Relaxed structures: Pm-3n Cr3Si(100) on Fm-3m ZrN(100)

1 cell of Cr3Si(100) on 2 of ZrN(100), with [001] along [001]; the film is strained by +2.6% and +2.6% in the plane and −1.1% along its normal. The learned potential PET-MAD placed the film on the substrate, for up to three pairs of terminations. DFT then relaxed up to 6 Å on each side of the interface, with the rest of the substrate held and the rest of the film rigid, and the same atoms of each slab alone.

The interface (18 Cr, 12 N, 6 Si and 12 Zr atoms), relaxed in r2SCAN+rVV10:
48
Lattice="3.2387 3.2387 0 -3.2387 3.2387 0 0 0 40.32" pbc="T T F"
N -3.234 3.24 7.39
N 0.004 3.24 7.39
Zr -1.618 1.62 7.593
Zr -1.618 4.858 7.593
N -1.617 1.619 9.745
N -1.617 4.857 9.745
Zr -0.001 3.237 9.778
Zr 3.238 3.238 9.778
N 0 0 12.054
Zr -1.619 1.619 12.054
Zr 1.619 1.619 12.054
N 0 3.239 12.054
Zr 0 0 14.345
N -1.619 1.619 14.345
N 1.619 1.619 14.345
Zr 0 3.239 14.345
Zr 1.621 1.621 16.635
N 0.002 0.001 16.721
Zr -1.617 1.621 16.697
N 0.002 3.24 16.694
N -1.615 4.861 18.773
N -1.615 1.622 18.902
Zr 0.004 3.241 19.069
Zr -3.238 3.238 19.171
Cr -1.61 1.626 20.884
Cr 0.859 2.419 21.937
Si -3.216 3.257 21.899
Cr -0.815 4.093 21.937
Cr -1.597 1.637 23.015
Si 0.023 3.256 24.108
Cr -2.409 4.063 24.13
Cr -0.785 5.687 24.129
Cr -1.596 1.636 25.252
Cr 0.839 2.442 26.333
Si -3.215 3.255 26.334
Cr -0.792 4.072 26.335
Cr -1.598 1.636 27.437
Si 0.023 3.257 28.523
Cr -2.395 4.077 28.528
Cr -0.798 5.674 28.527
Cr -1.597 1.637 29.688
Cr 0.819 2.46 30.713
Si -3.216 3.255 30.693
Cr -0.773 4.051 30.714
Cr -1.597 1.636 31.968
Cr -2.319 4.153 32.741
Cr -0.876 5.595 32.742
Si 0.022 3.256 32.962

The strained slab of Pm-3n Cr3Si(100) alone (18 Cr and 6 Si atoms), relaxed in r2SCAN+rVV10:
24
Lattice="3.2387 3.2387 0 -3.2387 3.2387 0 0 0 25.6" pbc="T T F"
Cr -1.565 1.663 6.781
Si -3.199 3.267 7.622
Cr 0.858 2.453 7.802
Cr -0.774 4.085 7.801
Cr -1.575 1.653 8.796
Cr -2.392 4.075 9.92
Cr -0.759 5.707 9.921
Si 0.042 3.27 9.959
Cr -1.577 1.649 11.092
Cr 0.86 2.457 12.149
Si -3.194 3.27 12.15
Cr -0.771 4.087 12.151
Cr -1.577 1.651 13.253
Si 0.044 3.272 14.339
Cr -2.374 4.093 14.344
Cr -0.777 5.689 14.343
Cr -1.576 1.651 15.504
Cr 0.84 2.475 16.529
Si -3.195 3.27 16.509
Cr -0.752 4.066 16.53
Cr -1.576 1.651 17.784
Cr -2.298 4.168 18.558
Cr -0.855 5.61 18.558
Si 0.043 3.271 18.778

The interface (18 Cr, 12 N, 6 Si and 12 Zr atoms), relaxed in r2SCAN+rVV10:
48
Lattice="3.2387 3.2387 0 -3.2387 3.2387 0 0 0 40.32" pbc="T T F"
N -3.234 3.24 7.37
N 0.004 3.24 7.37
Zr -1.618 1.62 7.573
Zr -1.618 4.858 7.573
N -1.617 1.619 9.725
N -1.617 4.857 9.725
Zr -0.001 3.237 9.757
Zr 3.238 3.238 9.757
N 0 0 12.034
Zr -1.619 1.619 12.034
Zr 1.619 1.619 12.034
N 0 3.239 12.034
Zr 0 0 14.324
N -1.619 1.619 14.324
N 1.619 1.619 14.324
Zr 0 3.239 14.324
Zr 1.619 1.619 16.58
N 0 3.238 16.591
N 0 0 16.732
Zr -1.619 1.619 16.666
N 1.619 1.619 18.76
Zr 0 3.238 18.857
N -1.619 1.619 19.118
Zr 0 -0.001 19.238
Si 1.62 1.619 20.988
Cr 0.835 4.073 21.149
Cr -0.834 2.404 21.15
Cr -3.238 3.238 22.045
Cr 0.808 2.431 23.25
Cr -0.807 4.046 23.25
Si -1.619 1.619 23.278
Cr -3.238 3.238 24.255
Si 1.62 1.619 25.453
Cr -0.807 2.431 25.456
Cr 0.809 4.047 25.456
Cr 0 6.475 26.557
Si -1.617 1.618 27.66
Cr 0.805 2.435 27.661
Cr -0.803 4.044 27.659
Cr -3.236 3.237 28.693
Si 1.623 1.622 29.824
Cr -0.803 2.435 29.863
Cr 0.809 4.046 29.868
Cr -3.232 3.243 31.018
Cr 0.893 2.368 32.031
Cr -0.867 4.127 32.029
Si -1.607 1.628 32.106
Cr -0.062 6.41 32.988

The strained slab of Pm-3n Cr3Si(100) alone (18 Cr and 6 Si atoms), relaxed in r2SCAN+rVV10:
24
Lattice="3.2387 3.2387 0 -3.2387 3.2387 0 0 0 25.6" pbc="T T F"
Si -1.615 4.85 6.802
Cr -0.703 2.524 7.017
Cr 0.71 3.937 7.016
Cr 0.004 6.47 7.789
Cr 0.819 2.416 9.071
Cr -0.811 4.046 9.071
Si 1.623 4.85 9.062
Cr 0.004 6.469 10.056
Si -1.616 4.85 11.245
Cr -0.801 2.426 11.258
Cr 0.809 4.037 11.259
Cr 0.003 6.468 12.353
Cr 0.808 2.428 13.457
Cr -0.8 4.036 13.454
Si 1.624 4.849 13.456
Cr 0.006 6.468 14.489
Si -1.613 4.853 15.62
Cr -0.8 2.428 15.658
Cr 0.812 4.039 15.664
Cr -3.229 3.236 16.814
Cr 0.896 2.361 17.826
Cr -0.864 4.119 17.825
Si -1.604 1.621 17.901
Cr -0.059 6.402 18.784
